Relaxed surfaces of CeNi2GeN (Cmcm)

Miller indices refer to the conventional cell with roughly a = 3.5 Å, b = 11.5 Å, c = 7.0 Å. A slab's termination, or an adsorbate's site, needn't be the most stable one. Unless it was free, the lattice is the bulk crystal's, which may come from another functional.

A (100) slab (10 Ce, 10 Ge, 10 N and 20 Ni atoms), relaxed in RPBE:
50
Lattice="7.0275 0 0 0 11.6339 0 0 0 22.6353" pbc="T T F"
Ge 1.757 3.125 7.561
Ge 5.271 8.509 7.561
Ni 3.732 1.802 7.89
Ni 6.809 1.802 7.89
Ni 0.219 9.832 7.89
Ni 3.295 9.832 7.89
Ce 5.271 5.408 7.977
Ce 1.757 6.226 7.977
N 0 0 8.055
N 3.514 0 8.055
Ni 0.38 3.862 9.441
Ni 3.134 3.862 9.441
Ni 3.894 7.772 9.441
Ni 6.648 7.772 9.441
Ge 5.271 2.709 9.461
N 0 5.817 9.467
N 3.514 5.817 9.467
Ge 1.757 8.925 9.461
Ce 1.757 0.437 9.56
Ce 5.271 11.197 9.56
N 0 0 11.318
N 3.514 0 11.318
Ni 3.891 1.963 11.318
Ni 6.65 1.963 11.318
Ge 1.757 3.132 11.318
Ce 5.271 5.382 11.318
Ce 1.757 6.252 11.318
Ge 5.271 8.502 11.318
Ni 0.378 9.671 11.318
Ni 3.136 9.671 11.318
Ce 1.757 0.437 13.075
Ce 5.271 11.197 13.075
Ge 5.271 2.709 13.174
Ni 0.38 3.862 13.195
Ni 3.134 3.862 13.195
N 0 5.817 13.168
N 3.514 5.817 13.168
Ni 3.894 7.772 13.195
Ni 6.648 7.772 13.195
Ge 1.757 8.925 13.174
N 0 0 14.58
N 3.514 0 14.58
Ni 3.732 1.802 14.745
Ni 6.809 1.802 14.745
Ce 5.271 5.408 14.659
Ce 1.757 6.226 14.659
Ni 0.219 9.832 14.745
Ni 3.295 9.832 14.745
Ge 1.757 3.125 15.075
Ge 5.271 8.509 15.075

A (100) slab with CH3 added as an adsorbate (1 C, 10 Ce, 10 Ge, 3 H, 10 N and 20 Ni atoms), relaxed in RPBE with the first 30 atoms held:
54
Lattice="7.0275 0 0 0 11.6339 0 0 0 22.6353" pbc="T T F"
Ge 1.757 3.125 6.311
Ge 5.271 8.509 6.311
Ni 3.732 1.802 6.64
Ni 6.809 1.802 6.64
Ni 0.219 9.832 6.64
Ni 3.295 9.832 6.64
Ce 5.271 5.408 6.727
Ce 1.757 6.226 6.727
N 0 0 6.805
N 3.514 0 6.805
Ge 5.271 2.709 8.211
Ni 0.38 3.862 8.191
Ni 3.134 3.862 8.191
N 0 5.817 8.217
N 3.514 5.817 8.217
Ni 3.894 7.772 8.191
Ni 6.648 7.772 8.191
Ge 1.757 8.925 8.211
Ce 1.757 0.437 8.31
Ce 5.271 11.197 8.31
N 0 0 10.068
N 3.514 0 10.068
Ni 3.891 1.963 10.068
Ni 6.65 1.963 10.068
Ge 1.757 3.132 10.068
Ce 5.271 5.382 10.068
Ce 1.757 6.252 10.068
Ge 5.271 8.502 10.068
Ni 0.378 9.671 10.068
Ni 3.136 9.671 10.068
Ce 1.757 0.447 11.822
Ce 5.271 11.192 11.835
Ge 5.271 2.716 11.923
Ni 0.381 3.856 11.937
Ni 3.133 3.856 11.938
N 0.003 5.808 11.917
N 3.512 5.808 11.917
Ge 1.757 8.919 11.923
Ni 3.898 7.772 11.974
Ni 6.643 7.772 11.975
N 0.007 0.015 13.335
N 3.506 0.015 13.335
Ce 5.271 5.425 13.416
Ce 1.757 6.204 13.391
Ni 3.733 1.81 13.493
Ni 6.808 1.81 13.493
Ni 0.226 9.849 13.475
Ni 3.287 9.849 13.475
Ge 1.757 3.122 13.824
Ge 5.27 8.554 13.832
C 5.268 7.349 15.603
H 4.363 6.74 15.8
H 6.166 6.728 15.797
H 5.275 8.125 16.38

A (100) slab with CH3 added as an adsorbate (1 C, 10 Ce, 10 Ge, 3 H, 10 N and 20 Ni atoms), relaxed in RPBE with the first 30 atoms held:
54
Lattice="7.0275 0 0 0 11.6339 0 0 0 22.6353" pbc="T T F"
Ge 1.757 3.125 6.311
Ge 5.271 8.509 6.311
Ni 3.732 1.802 6.64
Ni 6.809 1.802 6.64
Ni 0.219 9.832 6.64
Ni 3.295 9.832 6.64
Ce 5.271 5.408 6.727
Ce 1.757 6.226 6.727
N 0 0 6.805
N 3.514 0 6.805
Ge 5.271 2.709 8.211
Ni 0.38 3.862 8.191
Ni 3.134 3.862 8.191
N 0 5.817 8.217
N 3.514 5.817 8.217
Ni 3.894 7.772 8.191
Ni 6.648 7.772 8.191
Ge 1.757 8.925 8.211
Ce 1.757 0.437 8.31
Ce 5.271 11.197 8.31
N 0 0 10.068
N 3.514 0 10.068
Ni 3.891 1.963 10.068
Ni 6.65 1.963 10.068
Ge 1.757 3.132 10.068
Ce 5.271 5.382 10.068
Ce 1.757 6.252 10.068
Ge 5.271 8.502 10.068
Ni 0.378 9.671 10.068
Ni 3.136 9.671 10.068
Ce 1.771 0.431 11.829
Ce 5.253 11.204 11.823
Ge 5.264 2.72 11.897
Ni 0.376 3.866 11.932
Ni 3.142 3.87 11.917
N 3.514 5.817 11.909
N 7.026 5.815 11.915
Ni 3.884 7.764 11.916
Ni 6.65 7.764 11.932
Ge 1.762 8.912 11.897
N 3.519 0.002 13.273
Ni 6.856 1.749 13.344
Ni 0.167 9.878 13.346
Ce 5.267 5.405 13.402
Ce 1.759 6.227 13.4
Ni 3.725 1.822 13.459
Ni 3.303 9.815 13.458
Ge 1.77 3.149 13.788
Ge 5.255 8.484 13.786
N 0.021 11.63 13.961
C 0.021 11.597 15.451
H 6.043 0.188 15.843
H 0.307 10.603 15.837
H 0.733 0.693 15.867
